Relaxed structures: P-4m2 InGaSb2(100) [zincblende (110)] on Ia-3 Pr2O3(110)

6 cells of InGaSb2(100) on 2 of Pr2O3(110), with [021] along [001]; the film is strained by +3.0% and +1.4% in the plane and −1.1% along its normal. The learned potential PET-MAD placed the film on the substrate, for up to three pairs of terminations. DFT then relaxed up to 6 Å on each side of the interface, with the rest of the substrate held and the rest of the film rigid, and the same atoms of each slab alone.

The interface (30 Ga, 30 In, 120 O, 80 Pr and 60 Sb atoms), relaxed in r2SCAN+rVV10:
320
Lattice="6.4756 9.1578 0 -12.9511 9.1578 0 0 0 56" pbc="T T F"
Pr 1.831 5.555 7.512
Pr -1.407 14.713 7.512
O -3.912 8.458 7.613
O 5.801 8.458 7.613
O -7.443 10.045 7.589
O 2.271 10.045 7.589
O -5.553 5.484 7.687
Pr -1.797 7.779 7.737
Pr -8.306 12.313 7.747
Pr 1.408 12.313 7.747
O -8.791 14.642 7.687
Pr -5.035 16.937 7.737
O -0.451 5.91 7.808
O -3.688 15.068 7.808
O 2.131 3.393 7.913
Pr -5.161 10.419 7.932
Pr 4.552 10.419 7.932
O -1.107 12.551 7.913
O -2.844 3.48 8.019
O -6.082 12.637 8.019
Pr -5.01 6.978 9.34
Pr 4.704 6.978 9.34
O -10.531 9.1 9.285
O -0.818 9.1 9.285
O -7.52 6.778 9.431
O 2.193 6.778 9.431
O -0.578 2.376 9.58
Pr -1.568 4.563 9.575
Pr -8.118 9.155 9.643
Pr 1.596 9.155 9.643
O -3.816 11.533 9.58
Pr -4.806 13.721 9.575
O -2.627 6.776 9.662
O -5.865 15.933 9.662
O -5.731 9.26 9.916
O 3.983 9.26 9.916
Pr -11.202 11.351 9.897
Pr -1.489 11.351 9.897
O -8.711 11.514 9.892
O 1.002 11.514 9.892
O -2.682 3.436 11.51
O -5.403 5.918 11.501
Pr -1.449 7.882 11.472
O -5.92 12.594 11.51
O -8.641 15.076 11.501
Pr -4.687 17.04 11.472
O -0.545 5.603 11.612
O -3.783 14.761 11.612
Pr -1.466 1.405 11.67
Pr -7.908 5.985 11.682
Pr 1.805 5.985 11.682
Pr -4.703 10.563 11.67
O 2.204 3.648 11.761
O -8.848 8.288 11.82
O 0.865 8.288 11.82
O -12.084 10.046 11.829
O -2.37 10.046 11.829
O -1.033 12.806 11.761
Pr -5.024 3.571 11.891
Pr -8.262 12.729 11.891
O -5.59 9.149 13.373
O 4.124 9.149 13.373
Pr -1.813 4.716 13.451
O -2.462 7.107 13.471
Pr -5.051 13.874 13.451
O -5.7 16.265 13.471
O -8.938 11.14 13.59
O 0.775 11.14 13.59
Pr 1.619 2.289 13.688
Pr -4.857 6.868 13.688
Pr 4.857 6.868 13.688
Pr -1.619 11.447 13.688
O -0.775 2.597 13.786
O -4.013 11.755 13.786
O -7.251 6.63 13.906
O 2.462 6.63 13.906
Pr -7.9 9.021 13.926
Pr 1.813 9.021 13.926
O -4.124 4.588 14.004
O -7.361 13.746 14.004
Pr -1.425 1.008 15.433
Pr -4.663 10.165 15.433
O 2.352 3.703 15.505
O -0.886 5.446 15.521
O -0.886 12.861 15.505
O -4.124 14.604 15.521
O -11.905 10.091 15.603
O -2.192 10.091 15.603
Pr -1.813 7.739 15.671
O -9.183 8.165 15.739
O 0.531 8.165 15.739
Pr -8.289 12.318 15.671
Pr 1.425 12.318 15.671
Pr -5.051 16.896 15.671
O -4.284 7.848 15.821
O 5.43 7.849 15.821
O -7.006 10.32 15.837
O 2.707 10.32 15.837
Pr -8.289 5.861 15.909
Pr 1.425 5.861 15.909
O -4.013 4.51 17.338
O -7.251 13.668 17.338
O -1.046 2.242 17.436
Pr 1.425 2.427 17.416
O -4.284 11.4 17.436
Pr -1.813 11.585 17.416
O -7.006 7.003 17.556
O 2.707 7.003 17.556
Pr -1.619 4.579 17.654
Pr -8.094 9.158 17.654
Pr 1.619 9.158 17.654
Pr -4.857 13.737 17.654
O -9.183 11.312 17.752
O 0.531 11.312 17.752
Pr -4.663 6.731 17.892
O -2.192 6.916 17.871
Pr -7.9 15.889 17.892
O -5.43 16.074 17.871
O 0.775 4.648 17.969
O -2.463 13.806 17.969
Pr -4.663 3.297 19.399
Pr -7.9 12.455 19.399
O -9.183 7.996 19.471
O 0.531 7.996 19.471
O -11.905 10.467 19.487
O -2.192 10.467 19.487
Pr -1.425 1.419 19.637
Pr -7.9 5.998 19.637
Pr 1.813 5.998 19.637
O -7.006 10.15 19.569
O 2.707 10.15 19.569
Pr -4.663 10.577 19.637
O -4.284 8.225 19.704
O 5.43 8.225 19.704
O -2.352 3.712 19.786
O -5.59 5.455 19.802
O -5.59 12.87 19.786
O -8.828 14.613 19.802
Pr -11.526 8.15 19.874
Pr -1.813 8.15 19.874
O 0.842 4.563 21.277
O -2.326 13.722 21.338
Pr -8.293 9.293 21.385
Pr 1.416 9.318 21.388
O -8.966 11.658 21.361
O -2.479 6.545 21.537
O 0.799 11.759 21.491
O -5.685 15.727 21.522
Pr 1.6 2.287 21.602
Pr -4.866 6.837 21.619
Pr 4.866 6.885 21.645
O -7.25 7.167 21.712
O 2.476 7.212 21.709
Pr -1.605 11.426 21.677
O -0.794 2.019 21.839
O -4.009 11.217 21.833
Pr -4.626 13.619 21.793
Pr -1.438 4.411 21.868
O -10.624 9.137 21.913
O -0.892 9.159 21.901
Pr -7.85 5.633 23.436
Pr 1.837 5.6 23.352
O -4.223 8.298 23.499
O -7.367 10.029 23.452
O 2.276 10.087 23.482
O -8.659 14.705 23.537
O -5.431 5.51 23.562
O 5.646 8.185 23.583
Pr -8.281 12.355 23.567
O -5.922 12.789 23.612
Pr -5.013 16.962 23.599
O 2.227 3.289 23.689
Pr -1.861 7.695 23.663
Pr 1.41 12.322 23.742
O -2.691 3.57 23.791
O -0.514 5.72 23.778
Pr -5.069 10.473 23.828
O -3.792 14.927 23.821
O -1.004 12.402 23.905
Pr -1.747 1.276 23.977
O -10.474 9.29 24.991
O -0.827 9.261 25.033
O -7.407 7.07 25.163
O -0.356 2.552 25.343
O 2.188 6.833 25.256
Pr -5.057 7.157 25.328
O -3.723 11.634 25.285
O -2.896 6.422 25.352
Pr 4.564 7.016 25.427
Pr 1.578 9.037 25.421
Pr -4.832 13.697 25.393
Pr -1.556 4.587 25.497
Pr -8.13 9.259 25.57
O -8.673 11.556 25.646
O 3.894 9.155 25.652
Pr -11.017 11.352 25.669
Pr -1.502 11.223 25.826
O -5.787 9.551 26.098
O 0.908 11.34 26.19
O -6.189 15.444 26.272
In -5.072 10.59 27.838
Sb -3.212 8.522 28.218
In -5.373 15.598 28.231
Sb 2.818 4.174 28.313
Sb -10.135 8.725 28.338
In 1.453 11.102 28.258
Sb -3.628 13.195 28.321
Sb -3.408 4.195 28.373
Sb 2.975 8.622 28.454
In -4.936 6.445 29.009
In 1.406 6.438 29.091
In -11.54 11.018 29.141
Sb -7.021 10.89 30.195
Sb -0.625 10.995 30.334
Sb -7.283 6.392 30.489
Ga -8.541 13.153 30.473
Sb -7.154 15.507 30.456
Ga -8.669 8.767 30.552
Ga -2.174 8.764 30.625
Ga -2.236 13.173 30.56
Sb -0.832 1.781 30.7
Ga -2.212 4.114 30.716
Sb -0.803 6.413 30.714
Ga 4.266 8.578 30.725
In -5.482 10.978 32.612
In -5.428 6.421 32.702
In 1.016 10.964 32.663
Sb -10.083 13.21 32.712
In -5.398 15.524 32.69
In 1.13 1.798 32.787
Sb -3.781 4.099 32.833
In 1.143 6.321 32.783
Sb -10.159 8.655 32.77
Sb -3.734 8.726 32.781
Sb -3.715 13.228 32.775
Sb 2.721 8.677 32.853
Sb -0.674 1.801 34.944
Ga -2.15 4.09 34.943
Sb -7.149 6.38 34.944
Sb -0.674 6.38 34.944
Ga -8.626 8.669 34.943
Ga -2.15 8.669 34.943
Ga 4.325 8.669 34.943
Sb -7.149 10.959 34.944
Sb -0.674 10.959 34.944
Ga -8.626 13.248 34.943
Ga -2.15 13.248 34.943
Sb -7.149 15.537 34.944
In 1.096 1.802 37.143
Sb -3.693 4.089 37.14
Sb 2.783 4.089 37.14
In -5.379 6.381 37.143
In 1.096 6.381 37.143
Sb -10.168 8.668 37.14
Sb -3.693 8.668 37.14
Sb 2.783 8.668 37.14
In -5.379 10.96 37.143
In 1.096 10.96 37.143
Sb -3.692 13.247 37.14
In -5.379 15.539 37.143
Sb -0.674 1.801 39.339
Ga -2.15 4.09 39.338
Sb -7.149 6.38 39.339
Sb -0.674 6.38 39.339
Ga -8.626 8.669 39.338
Ga -2.15 8.669 39.338
Ga 4.325 8.669 39.338
Sb -7.149 10.959 39.339
Sb -0.674 10.959 39.339
Ga -8.626 13.248 39.338
Ga -2.15 13.248 39.338
Sb -7.149 15.537 39.339
In 1.096 1.802 41.537
Sb -3.693 4.089 41.535
Sb 2.783 4.089 41.535
In -5.379 6.381 41.537
In 1.096 6.381 41.537
Sb -10.168 8.668 41.535
Sb -3.693 8.668 41.535
Sb 2.783 8.668 41.535
In -5.379 10.96 41.537
In 1.096 10.96 41.537
Sb -3.692 13.247 41.535
In -5.379 15.539 41.537
Sb -0.674 1.801 43.734
Ga -2.15 4.09 43.733
Sb -7.149 6.38 43.734
Sb -0.674 6.38 43.734
Ga -8.626 8.669 43.733
Ga -2.15 8.669 43.733
Ga 4.325 8.669 43.733
Sb -7.149 10.959 43.734
Sb -0.674 10.959 43.734
Ga -8.626 13.248 43.733
Ga -2.15 13.248 43.733
Sb -7.149 15.537 43.734
Sb -3.754 4.091 45.88
Sb 2.721 4.091 45.88
Sb -10.23 8.669 45.88
Sb -3.754 8.669 45.88
Sb 2.721 8.669 45.88
Sb -3.754 13.248 45.88
In 1.028 1.8 46.026
In -5.447 6.379 46.026
In 1.028 6.379 46.026
In -5.447 10.958 46.026
In 1.028 10.958 46.026
In -5.447 15.537 46.026
Ga -1.725 4.093 47.569
Ga -8.201 8.672 47.569
Ga -1.725 8.672 47.569
Ga 4.75 8.672 47.569
Ga -8.201 13.251 47.569
Ga -1.725 13.251 47.569
Sb -0.551 1.805 48.399
Sb -7.027 6.384 48.399
Sb -0.551 6.384 48.399
Sb -7.027 10.963 48.399
Sb -0.551 10.963 48.399
Sb -7.027 15.541 48.399

The strained slab of P-4m2 InGaSb2(100) [zincblende (110)] alone (30 Ga, 30 In and 60 Sb atoms), relaxed in r2SCAN+rVV10:
120
Lattice="6.4756 9.1578 0 -12.9511 9.1578 0 0 0 33.6" pbc="T T F"
Sb -3.501 4.099 6.695
Sb -9.977 8.678 6.696
Sb -3.501 8.678 6.696
Sb 2.974 8.678 6.695
Sb -9.977 13.257 6.695
Sb -3.501 13.257 6.696
In -4.954 6.388 7.411
In 1.521 6.389 7.411
In -11.43 10.967 7.411
In -4.954 10.967 7.411
In 1.521 10.967 7.411
In -4.954 15.546 7.411
Sb -0.736 1.81 9.046
Ga -2.215 4.099 9.026
Sb -7.212 6.389 9.046
Sb -0.736 6.389 9.046
Ga -8.69 8.678 9.026
Ga -2.215 8.678 9.026
Ga 4.261 8.678 9.026
Sb -7.212 10.968 9.046
Sb -0.736 10.968 9.046
Ga -8.69 13.257 9.026
Ga -2.215 13.257 9.026
Sb -7.212 15.547 9.046
In 1.07 1.808 11.251
Sb -3.704 4.098 11.262
Sb 2.771 4.098 11.262
In -5.405 6.387 11.251
In 1.07 6.387 11.251
Sb -10.18 8.677 11.262
Sb -3.704 8.677 11.262
Sb 2.771 8.677 11.262
In -5.405 10.966 11.251
In 1.07 10.966 11.251
Sb -3.704 13.256 11.262
In -5.405 15.545 11.251
Sb -0.695 1.802 13.454
Ga -2.172 4.091 13.453
Sb -7.171 6.381 13.454
Sb -0.695 6.381 13.454
Ga -8.647 8.67 13.453
Ga -2.172 8.67 13.453
Ga 4.304 8.67 13.453
Sb -7.171 10.96 13.454
Sb -0.695 10.96 13.454
Ga -8.647 13.249 13.453
Ga -2.172 13.249 13.453
Sb -7.171 15.539 13.454
In 1.075 1.803 15.653
Sb -3.714 4.09 15.65
Sb 2.762 4.09 15.65
In -5.401 6.382 15.653
In 1.075 6.382 15.653
Sb -10.189 8.669 15.65
Sb -3.714 8.669 15.65
Sb 2.762 8.669 15.65
In -5.401 10.961 15.653
In 1.075 10.961 15.653
Sb -3.714 13.248 15.65
In -5.401 15.54 15.653
Sb -0.695 1.802 17.849
Ga -2.172 4.091 17.848
Sb -7.171 6.381 17.849
Sb -0.695 6.381 17.849
Ga -8.647 8.67 17.848
Ga -2.172 8.67 17.848
Ga 4.304 8.67 17.848
Sb -7.171 10.96 17.849
Sb -0.695 10.96 17.849
Ga -8.647 13.249 17.848
Ga -2.172 13.249 17.848
Sb -7.171 15.539 17.849
In 1.075 1.803 20.047
Sb -3.714 4.09 20.045
Sb 2.762 4.09 20.045
In -5.401 6.382 20.047
In 1.075 6.382 20.047
Sb -10.189 8.669 20.045
Sb -3.714 8.669 20.045
Sb 2.762 8.669 20.045
In -5.401 10.961 20.047
In 1.075 10.961 20.047
Sb -3.714 13.248 20.045
In -5.401 15.54 20.047
Sb -0.695 1.802 22.244
Ga -2.172 4.091 22.243
Sb -7.171 6.381 22.244
Sb -0.695 6.381 22.244
Ga -8.647 8.67 22.243
Ga -2.172 8.67 22.243
Ga 4.304 8.67 22.243
Sb -7.171 10.96 22.244
Sb -0.695 10.96 22.244
Ga -8.647 13.249 22.243
Ga -2.172 13.249 22.243
Sb -7.171 15.539 22.244
Sb -3.776 4.092 24.39
Sb 2.7 4.092 24.39
Sb -10.251 8.671 24.39
Sb -3.776 8.671 24.39
Sb 2.7 8.671 24.39
Sb -3.776 13.25 24.39
In 1.007 1.801 24.536
In -5.469 6.38 24.536
In 1.007 6.38 24.536
In -5.469 10.959 24.536
In 1.007 10.959 24.536
In -5.469 15.538 24.536
Ga -1.746 4.094 26.079
Ga -8.222 8.673 26.079
Ga -1.746 8.673 26.079
Ga 4.729 8.673 26.079
Ga -8.222 13.252 26.079
Ga -1.746 13.252 26.079
Sb -0.572 1.806 26.909
Sb -7.048 6.385 26.909
Sb -0.572 6.385 26.909
Sb -7.048 10.964 26.909
Sb -0.572 10.964 26.909
Sb -7.048 15.543 26.909

The interface (30 Ga, 30 In, 120 O, 80 Pr and 60 Sb atoms), relaxed in r2SCAN+rVV10:
320
Lattice="6.4756 9.1578 0 -12.9511 9.1578 0 0 0 56" pbc="T T F"
O 0.867 4.52 7.436
O -2.37 13.678 7.436
Pr -8.258 9.441 7.48
Pr 1.456 9.441 7.48
O -8.866 11.679 7.497
O 0.847 11.679 7.497
O -2.651 6.357 7.626
O -5.889 15.515 7.626
Pr 1.647 2.365 7.713
Pr -4.807 6.928 7.697
O -7.085 7.421 7.698
O 2.628 7.421 7.698
Pr -1.591 11.523 7.713
Pr -8.045 16.085 7.697
Pr -1.375 4.418 7.881
Pr -4.613 13.576 7.881
O -0.674 2.063 7.961
O -10.396 9.203 8.041
O -0.683 9.203 8.041
O -3.912 11.221 7.961
Pr -7.924 5.714 9.229
Pr 1.79 5.714 9.229
O -5.433 5.608 9.429
O -4.131 8.238 9.411
O 5.583 8.238 9.411
O -8.67 14.766 9.429
Pr -1.758 7.761 9.533
O -7.382 10.067 9.492
O 2.331 10.067 9.492
Pr -4.996 16.919 9.533
Pr -8.25 12.398 9.626
Pr 1.463 12.398 9.626
O -2.652 3.578 9.727
O -0.553 5.709 9.716
O -5.89 12.736 9.727
O -3.791 14.867 9.716
Pr -1.752 1.298 9.848
O 2.217 3.319 9.754
Pr -4.99 10.456 9.848
O -1.02 12.477 9.754
O -10.489 9.086 11.33
O -0.776 9.086 11.33
O -7.513 6.82 11.392
O 2.2 6.82 11.392
Pr -5.032 6.99 11.419
Pr 4.681 6.99 11.419
O -0.522 2.432 11.563
Pr -1.594 4.591 11.631
Pr -8.093 9.174 11.643
Pr 1.621 9.174 11.643
O -3.759 11.59 11.563
Pr -4.831 13.749 11.631
O -2.681 6.737 11.682
O -5.919 15.895 11.682
Pr -11.139 11.337 11.847
Pr -1.426 11.337 11.847
O -8.676 11.52 11.845
O 1.038 11.52 11.845
O -5.668 9.204 11.931
O 4.045 9.204 11.931
Pr -11.138 7.876 13.407
Pr -1.425 7.876 13.407
O -2.707 3.417 13.479
O -5.43 5.888 13.495
O -5.945 12.575 13.479
O -8.667 15.046 13.495
Pr -1.425 1.419 13.645
O -0.531 5.571 13.578
Pr -7.9 5.998 13.645
Pr 1.813 5.998 13.645
Pr -4.663 10.577 13.645
O -3.769 14.729 13.578
O 2.192 3.646 13.713
O -1.046 12.804 13.713
O -8.828 8.291 13.795
O 0.886 8.291 13.795
O -12.065 10.034 13.811
O -2.352 10.034 13.811
Pr -5.051 3.571 13.883
Pr -8.289 12.729 13.883
O -5.59 9.149 15.312
O 4.124 9.149 15.312
Pr -1.813 4.716 15.39
O -2.462 7.107 15.41
Pr -5.051 13.874 15.39
O -5.7 16.265 15.41
O -8.938 11.14 15.53
O 0.775 11.14 15.53
Pr 1.619 2.289 15.628
Pr -4.857 6.868 15.628
Pr 4.857 6.868 15.628
Pr -1.619 11.447 15.628
O -0.775 2.597 15.726
O -4.013 11.755 15.726
O -7.251 6.63 15.845
O 2.462 6.63 15.845
O -4.124 4.588 15.943
Pr -7.9 9.021 15.866
Pr 1.813 9.021 15.866
O -7.361 13.746 15.943
Pr -1.425 1.008 17.373
O 2.352 3.703 17.445
Pr -4.663 10.165 17.373
O -0.886 12.861 17.445
O -0.886 5.446 17.461
O -11.905 10.091 17.543
O -2.192 10.091 17.543
O -4.124 14.604 17.461
Pr -1.813 7.739 17.611
Pr -8.289 12.318 17.611
Pr 1.425 12.318 17.611
Pr -5.051 16.896 17.611
O -9.183 8.165 17.678
O 0.531 8.165 17.678
Pr -8.289 5.861 17.848
Pr 1.425 5.861 17.848
O -4.284 7.848 17.76
O 5.43 7.849 17.76
O -7.006 10.32 17.776
O 2.707 10.32 17.776
O -4.013 4.51 19.278
O -7.251 13.668 19.278
O -1.046 2.242 19.376
Pr 1.425 2.427 19.356
O -4.284 11.4 19.376
Pr -1.813 11.585 19.356
O -7.006 7.003 19.495
O 2.707 7.003 19.495
Pr -1.619 4.579 19.593
Pr -8.094 9.158 19.593
Pr 1.619 9.158 19.593
Pr -4.857 13.737 19.593
O -9.183 11.312 19.691
O 0.531 11.312 19.691
Pr -4.663 6.731 19.831
O -2.192 6.916 19.811
Pr -7.9 15.889 19.831
O -5.43 16.074 19.811
O 0.775 4.648 19.909
O -2.463 13.806 19.909
Pr 1.773 12.46 21.338
O -9.19 7.976 21.406
O 0.492 7.995 21.384
O -11.922 10.455 21.402
Pr -7.882 12.488 21.361
O -6.986 10.151 21.506
O 2.694 10.161 21.492
O -2.161 10.482 21.502
Pr -1.436 1.397 21.561
Pr -7.888 5.984 21.589
Pr 1.821 6.007 21.564
O -4.245 8.225 21.625
O 5.43 8.247 21.603
Pr -4.669 10.596 21.588
O -5.585 5.464 21.715
O -8.837 14.639 21.723
O -2.371 3.732 21.752
Pr -1.835 8.147 21.833
Pr -11.538 8.162 21.774
O -5.559 12.917 21.751
O 0.829 4.629 23.317
Pr -8.28 9.289 23.321
Pr 1.423 9.277 23.307
O -8.941 11.666 23.313
O 0.689 11.677 23.332
O -2.226 13.694 23.362
O -5.734 15.803 23.502
Pr 1.631 2.311 23.563
O -2.345 6.577 23.618
Pr -4.88 6.863 23.63
Pr 4.805 6.966 23.638
O -7.239 7.177 23.649
O 2.416 7.179 23.613
Pr -1.673 11.417 23.651
O -0.792 2.037 23.782
Pr -1.497 4.379 23.764
O -4.042 11.264 23.786
O -10.609 9.198 23.886
Pr -4.682 13.658 23.922
O -0.89 9.149 24.024
O -4.012 8.476 25.078
O 2.577 10.097 25.099
O -8.749 14.486 25.076
O -5.513 5.297 25.185
Pr 1.898 5.504 25.225
Pr -7.874 5.6 25.293
O -7.309 10.052 25.296
O 5.637 8.395 25.398
Pr 1.471 12.268 25.439
Pr -5.068 16.947 25.389
O -2.747 3.578 25.484
Pr -1.865 7.795 25.522
Pr -8.333 12.297 25.512
O -5.971 12.634 25.497
O -3.649 15.188 25.469
O 2.202 3.223 25.58
Pr -5.156 10.44 25.629
Pr -1.833 1.313 25.712
O -1.176 12.366 26.006
O -0.069 6.386 26.4
In -1.399 11.834 28.037
In 0.425 5.76 28.338
Sb -7.493 7.932 28.25
Sb -0.898 3.262 28.385
Sb 3.255 4.914 28.383
Sb -3.135 9.557 28.359
Sb 1.254 10.887 28.436
Sb -5.328 15.518 28.426
In -3.539 3.934 28.913
In 4.967 7.036 28.937
In -10.116 8.521 29.073
In -5.846 10.048 29.082
Sb -2.122 13.538 30.354
Sb -4.359 6.085 30.516
Ga -7.057 6.601 30.549
Sb -0.06 7.521 30.522
Ga -2.66 8.244 30.646
Sb 4.245 9.132 30.627
Sb -6.58 12.21 30.64
Ga -0.548 2.109 30.701
Ga 1.584 9.674 30.731
Sb -10.854 10.65 30.675
Ga -9.268 12.848 30.668
Ga -4.726 14.236 30.659
In -1.637 12.016 32.721
In -3.8 4.378 32.76
In 0.51 5.892 32.771
In 4.879 7.397 32.794
Sb -7.515 8.035 32.794
In -10.225 8.893 32.832
Sb -3.22 9.642 32.846
In -5.959 10.429 32.808
Sb -5.346 15.689 32.829
Sb -1.075 3.536 32.872
Sb 3.238 5.073 32.884
Sb 1.078 11.164 32.866
Ga -0.55 2.044 35.014
Sb -4.375 5.994 35.015
Ga -7.025 6.622 35.014
Sb -0.058 7.52 35.015
Ga -2.708 8.149 35.014
Sb 4.26 9.046 35.015
Ga 1.609 9.675 35.014
Sb -10.85 10.572 35.015
Sb -6.533 12.099 35.015
Ga -9.184 12.728 35.014
Sb -2.216 13.625 35.015
Ga -4.867 14.254 35.014
Sb -1.063 3.498 37.211
In -3.786 4.324 37.213
Sb 3.254 5.024 37.211
In 0.531 5.851 37.213
In 4.848 7.377 37.213
Sb -7.538 8.077 37.211
In -10.261 8.903 37.213
Sb -3.221 9.603 37.211
In -5.944 10.429 37.213
Sb 1.096 11.129 37.211
In -1.627 11.956 37.213
Sb -5.38 15.708 37.211
Ga -0.55 2.044 39.408
Sb -4.375 5.994 39.41
Ga -7.025 6.622 39.408
Sb -0.058 7.52 39.41
Ga -2.708 8.149 39.408
Sb 4.26 9.046 39.41
Ga 1.609 9.675 39.408
Sb -10.85 10.572 39.41
Sb -6.533 12.099 39.41
Ga -9.184 12.728 39.408
Sb -2.216 13.625 39.41
Ga -4.867 14.254 39.408
Sb -1.063 3.498 41.605
In -3.786 4.324 41.608
Sb 3.254 5.024 41.605
In 0.531 5.851 41.608
In 4.848 7.377 41.608
Sb -7.538 8.077 41.605
In -10.261 8.903 41.608
Sb -3.221 9.603 41.605
In -5.944 10.429 41.608
Sb 1.096 11.129 41.605
In -1.627 11.956 41.608
Sb -5.38 15.708 41.605
Ga -0.55 2.044 43.803
Sb -4.375 5.994 43.804
Ga -7.025 6.622 43.803
Sb -0.058 7.52 43.804
Ga -2.708 8.149 43.803
Sb 4.26 9.046 43.804
Ga 1.609 9.675 43.803
Sb -10.85 10.572 43.804
Sb -6.533 12.099 43.804
Ga -9.184 12.728 43.803
Sb -2.216 13.625 43.804
Ga -4.867 14.254 43.803
Sb -1.085 3.556 45.95
Sb 3.232 5.082 45.95
Sb -7.56 8.135 45.95
Sb -3.243 9.661 45.95
Sb 1.074 11.187 45.95
Sb -5.402 15.766 45.95
In -3.807 4.389 46.096
In 0.511 5.915 46.096
In 4.828 7.442 46.096
In -10.282 8.968 46.096
In -5.965 10.494 46.096
In -1.648 12.021 46.096
Ga -0.411 1.642 47.64
Ga -6.886 6.221 47.64
Ga -2.569 7.747 47.64
Ga 1.748 9.273 47.64
Ga -9.045 12.326 47.64
Ga -4.728 13.852 47.64
Sb -4.337 5.877 48.469
Sb -0.02 7.403 48.469
Sb 4.297 8.929 48.469
Sb -10.813 10.455 48.469
Sb -6.496 11.982 48.469
Sb -2.179 13.508 48.469
